Relaxed surfaces of AuNCa3 (Pm-3m)

Miller indices refer to the conventional cell with roughly a = 4.8 Å. A slab's termination, or an adsorbate's site, needn't be the most stable one. Unless it was free, the lattice is the bulk crystal's, which may come from another functional.

A (100) slab with AuCa beyond the crystal's formula (Au3Ca7N2), relaxed in r2SCAN+rVV10:
12
Lattice="4.7847 0 0 0 4.7847 0 0 0 24.5895" pbc="T T F"
Ca 2.392 2.392 7.556
Au 0 0 7.883
N 2.392 2.392 9.84
Ca 2.392 0 9.961
Ca 0 2.392 9.961
Au 0 0 12.295
Ca 2.392 2.392 12.295
Ca 2.392 0 14.628
Ca 0 2.392 14.628
N 2.392 2.392 14.75
Au 0 0 16.707
Ca 2.392 2.392 17.034

A (100) slab with Ca2 beyond the crystal's formula (Au4Ca14N4), relaxed in r2SCAN+rVV10:
22
Lattice="6.7667 0 0 0 6.7667 0 0 0 24.5895" pbc="T T F"
Ca 3.383 0 7.54
Ca 0 3.383 7.54
Au 3.383 3.383 7.87
N 3.383 0 9.795
N 0 3.383 9.795
Ca 1.724 1.724 10.013
Ca 5.042 1.724 10.013
Ca 1.724 5.042 10.013
Ca 5.042 5.042 10.013
Au 0 0 12.295
Ca 3.383 0 12.295
Ca 0 3.383 12.295
Au 3.383 3.383 12.295
Ca 1.724 1.724 14.577
Ca 5.042 1.724 14.577
Ca 1.724 5.042 14.577
Ca 5.042 5.042 14.577
N 3.383 0 14.794
N 0 3.383 14.794
Au 3.383 3.383 16.72
Ca 3.383 0 17.05
Ca 0 3.383 17.05
